Relaxed crystal structures

Sr2Ir3Sb (R-3m), relaxed in r2SCAN:
{"group": "R-3m", "cell": {"a": 5.723, "c": 12.941}, "sites": [["Sr", "6c", 0, 0, 0.3771], ["Ir", "9d", 0.5, 0, 0.5], ["Sb", "3a", 0, 0, 0]]}

Pt3Pb2Sb (Cmcm), relaxed in r2SCAN:
{"group": "Cmcm", "cell": {"a": 12.85, "b": 7.399, "c": 5.533}, "sites": [["Pt", "4a", 0, 0, 0], ["Pt", "8e", 0.348, 0, 0], ["Sb", "4c", 0, 0.3226, 0.25], ["Pb", "8g", 0.3281, 0.3377, 0.25]]}

Mg2Rh3Sb (R-3m), relaxed in PBEsol:
{"group": "R-3m", "cell": {"a": 5.44, "c": 11.986}, "sites": [["Mg", "6c", 0, 0, 0.3761], ["Rh", "9d", 0.5, 0, 0.5], ["Sb", "3a", 0, 0, 0]]}

Mg2Ir3Sb (P-3m1), relaxed in r2SCAN:
{"group": "P-3m1", "cell": {"a": 4.438, "c": 5.418}, "sites": [["Sb", "1a", 0, 0, 0], ["Ir", "1b", 0, 0, 0.5], ["Mg", "2d", "1/3", "2/3", 0.3497], ["Ir", "2d", "1/3", "2/3", 0.8423]]}

Na2Pt3Sb (P63/mmc), relaxed in r2SCAN:
{"group": "P6_3/mmc", "cell": {"a": 5.565, "c": 8.425}, "sites": [["Na", "4f", "1/3", "2/3", 0.0742], ["Pt", "6h", 0.8257, 0.6514, 0.25], ["Sb", "2a", 0, 0, 0]]}

Pd3Pb2Sb (P63/mmc), relaxed in r2SCAN:
{"group": "P6_3/mmc", "cell": {"a": 4.143, "c": 17.447}, "sites": [["Pd", "2a", 0, 0, 0], ["Pd", "4e", 0, 0, 0.1698], ["Pb", "4f", "1/3", "2/3", 0.5847], ["Sb", "2c", "1/3", "2/3", 0.25]]}

Pd3Pb2Sb (P63/mmc), relaxed in PBEsol:
{"group": "P6_3/mmc", "cell": {"a": 4.143, "c": 16.918}, "sites": [["Pd", "2a", 0, 0, 0], ["Pd", "4e", 0, 0, 0.1694], ["Pb", "4f", "1/3", "2/3", 0.5843], ["Sb", "2c", "1/3", "2/3", 0.25]]}
